Relaxed structures: P4/nmm HfSiS(001) on Cmc21 SrBi2Ta2O9(100)

5 cells of HfSiS(001) on 2 of SrBi2Ta2O9(100), with [2-10] along [01-1]; the film is strained by −0.4% and −0.7% in the plane and +0.7% along its normal. The learned potential PET-MAD placed the film on the substrate, for up to three pairs of terminations. DFT then relaxed up to 6 Å on each side of the interface, with the rest of the substrate held and the rest of the film rigid, and the same atoms of each slab alone.

The interface (16 Bi, 20 Hf, 72 O, 20 S, 20 Si, 8 Sr and 16 Ta atoms), relaxed in r2SCAN+rVV10:
172
Lattice="5.518 5.5331 0 -5.518 5.5331 0 0 0 53.76" pbc="T T F"
O -1.363 5.213 6.549
O 4.155 5.213 6.549
O -4.125 5.875 6.549
O 1.394 5.875 6.549
Bi -2.981 4.596 7.647
Bi 2.537 4.596 7.647
Bi -0.221 0.95 7.659
Bi -0.221 6.483 7.659
O 0.115 4.758 8.96
O -2.646 6.312 8.96
O 2.872 6.312 8.96
O 0.115 10.291 8.96
O -1.224 2.709 10.699
O 1.533 2.82 10.705
O -1.224 8.242 10.699
O 1.533 8.353 10.705
Ta 0.074 4.178 10.76
Ta -2.684 6.886 10.761
Ta 2.834 6.886 10.761
Ta 0.074 9.712 10.76
O -1.313 5.49 11.22
O 4.205 5.49 11.22
O -4.073 5.575 11.22
O 1.445 5.575 11.22
Sr 0.033 1.392 12.837
O 0.132 3.922 12.837
Sr -2.725 4.141 12.837
Sr 2.792 4.141 12.837
Sr 0.034 6.925 12.837
O -2.627 7.144 12.837
O 2.891 7.144 12.837
O 0.132 9.455 12.837
O -1.349 5.449 14.55
O 4.169 5.449 14.55
O -4.108 5.617 14.55
O 1.41 5.617 14.55
O -1.154 2.648 14.938
O 1.605 2.885 14.938
Ta 0.073 4.16 14.939
Ta -2.685 6.906 14.939
Ta 2.832 6.906 14.939
O -1.154 8.182 14.938
O 1.605 8.418 14.938
Ta 0.073 9.693 14.939
O 0.152 4.501 16.787
O -2.607 6.566 16.787
O 2.911 6.565 16.787
O 0.152 10.034 16.787
Bi -0.213 1.216 17.781
Bi -2.972 4.317 17.781
Bi 2.546 4.317 17.781
Bi -0.213 6.749 17.781
O -1.463 2.712 18.993
O 1.296 2.821 18.993
O -1.463 8.245 18.993
O 1.296 8.354 18.993
O -1.463 5.478 19.058
O 4.055 5.479 19.058
O -4.222 5.588 19.058
O 1.296 5.588 19.058
Bi -0.213 3.983 20.27
Bi -2.972 7.083 20.27
Bi 2.546 7.083 20.27
Bi -0.213 9.516 20.27
O 0.152 1.734 21.264
O -2.607 3.799 21.264
O 2.911 3.799 21.264
O 0.152 7.267 21.264
Ta 0.074 1.393 23.113
Ta -2.685 4.14 23.113
Ta 2.833 4.14 23.113
O -1.154 5.415 23.113
O 4.364 5.415 23.113
O -3.913 5.651 23.113
O 1.605 5.651 23.113
Ta 0.073 6.926 23.113
O -1.349 2.682 23.502
O 1.41 2.851 23.502
O -1.349 8.215 23.502
O 1.41 8.384 23.502
O 0.132 1.156 25.214
Sr 0.033 4.158 25.214
O -2.627 4.377 25.214
O 2.891 4.378 25.214
O 0.132 6.689 25.214
Sr -2.725 6.908 25.214
Sr 2.792 6.908 25.214
Sr 0.034 9.691 25.214
O 1.457 2.823 26.932
O -1.316 8.235 26.854
O 1.417 8.33 26.886
O -1.324 2.737 26.961
Ta 2.863 4.149 27.246
O 4.296 5.504 27.22
Ta 0.087 1.393 27.291
Ta -2.717 4.12 27.335
O -1.232 5.457 27.337
O -3.987 5.599 27.265
O 1.545 5.584 27.336
Ta 0.058 6.91 27.323
O 0.152 1.739 29.149
O 3.198 3.848 29.094
O -2.93 3.763 29.171
O 0.046 7.293 29.184
Bi -3.016 7.848 30.442
Bi 0.412 9.065 30.389
Bi -0.883 3.129 30.494
Bi 2.507 5.933 30.685
O 1.126 3.941 30.798
O -1.046 1.214 31.6
O 1.516 7.704 31.628
O -1.591 8.861 31.654
S -0.73 6.459 33.018
S 1.533 2.145 33.099
S 0.516 10.041 33.084
S -1.797 3.442 33.154
S 2.532 5.449 33.204
Hf -0.736 1.117 33.845
Hf 1.485 7.743 33.883
Hf -1.726 8.786 33.853
Hf 0.386 4.393 34.078
Hf -2.877 5.538 34.093
Si -0.141 2.718 36.128
Si -3.454 3.835 36.139
Si 2.082 3.847 36.133
Si 4.279 4.96 36.088
Si -4.566 6.065 36.143
Si 0.966 6.081 36.134
Si -2.337 7.194 36.139
Si 3.17 7.17 36.1
Si -0.138 8.28 36.103
Si -1.237 4.959 36.181
Hf 1.519 2.19 38.279
Hf -1.792 3.297 38.279
Hf 2.623 5.51 38.279
Hf -0.688 6.617 38.279
Hf 0.415 9.937 38.279
S -0.689 1.083 39.181
S 0.415 4.403 39.181
S -2.896 5.51 39.181
S 1.519 7.723 39.181
S -1.792 8.83 39.181
S 1.519 2.19 41.131
S -1.791 3.297 41.131
S 2.623 5.51 41.131
S -0.688 6.616 41.131
S 0.416 9.936 41.131
Hf -0.687 1.084 42.033
Hf 0.416 4.403 42.033
Hf -2.895 5.51 42.033
Hf 1.52 7.723 42.033
Hf -1.791 8.83 42.033
Si -0.137 2.744 44.164
Si -3.447 3.851 44.164
Si 2.07 3.85 44.165
Si -1.241 4.957 44.165
Si 4.278 4.958 44.164
Si -4.552 6.064 44.165
Si 0.967 6.064 44.164
Si -2.344 7.171 44.164
Si 3.173 7.17 44.165
Si -0.138 8.277 44.165
Hf 1.52 2.19 46.286
Hf -1.791 3.297 46.286
Hf 2.623 5.51 46.286
Hf -0.688 6.617 46.286
Hf 0.416 9.936 46.286
S -0.688 1.083 47.274
S 0.415 4.403 47.274
S -2.895 5.51 47.274
S 1.519 7.723 47.274
S -1.792 8.83 47.274

The strained slab of P4/nmm HfSiS(001) alone (20 Hf, 20 S and 20 Si atoms), relaxed in r2SCAN+rVV10:
60
Lattice="5.518 5.5331 0 -5.518 5.5331 0 0 0 28" pbc="T T F"
S 1.523 2.174 6.83
S -1.788 3.28 6.83
S 2.627 5.494 6.83
S -0.684 6.6 6.83
S 0.42 9.92 6.83
Hf -0.684 1.067 7.84
Hf 0.42 4.387 7.84
Hf -2.891 5.494 7.84
Hf 1.523 7.707 7.84
Hf -1.787 8.814 7.84
Si -0.132 2.727 9.969
Si -3.443 3.834 9.969
Si 2.075 3.834 9.97
Si -1.236 4.94 9.97
Si 4.282 4.94 9.969
Si -4.547 6.047 9.97
Si 0.972 6.047 9.969
Si -2.339 7.154 9.969
Si 3.179 7.154 9.97
Si -0.132 8.26 9.97
Hf 1.524 2.174 12.121
Hf -1.787 3.28 12.121
Hf 2.627 5.493 12.121
Hf -0.684 6.6 12.121
Hf 0.42 9.92 12.121
S -0.684 1.067 13.023
S 0.419 4.387 13.023
S -2.891 5.493 13.023
S 1.523 7.707 13.023
S -1.788 8.813 13.023
S 1.524 2.173 14.973
S -1.787 3.28 14.973
S 2.627 5.493 14.973
S -0.683 6.6 14.973
S 0.42 9.92 14.973
Hf -0.683 1.067 15.875
Hf 0.421 4.387 15.875
Hf -2.89 5.493 15.875
Hf 1.524 7.707 15.875
Hf -1.787 8.813 15.875
Si -0.132 2.728 18.005
Si -3.443 3.834 18.005
Si 2.074 3.834 18.006
Si -1.237 4.941 18.006
Si 4.282 4.941 18.005
Si -4.547 6.047 18.006
Si 0.972 6.048 18.005
Si -2.339 7.154 18.005
Si 3.178 7.154 18.006
Si -0.133 8.26 18.006
Hf 1.524 2.174 20.127
Hf -1.787 3.28 20.127
Hf 2.628 5.493 20.127
Hf -0.683 6.6 20.127
Hf 0.42 9.92 20.127
S -0.684 1.067 21.116
S 0.42 4.387 21.116
S -2.891 5.493 21.116
S 1.523 7.707 21.116
S -1.787 8.813 21.116
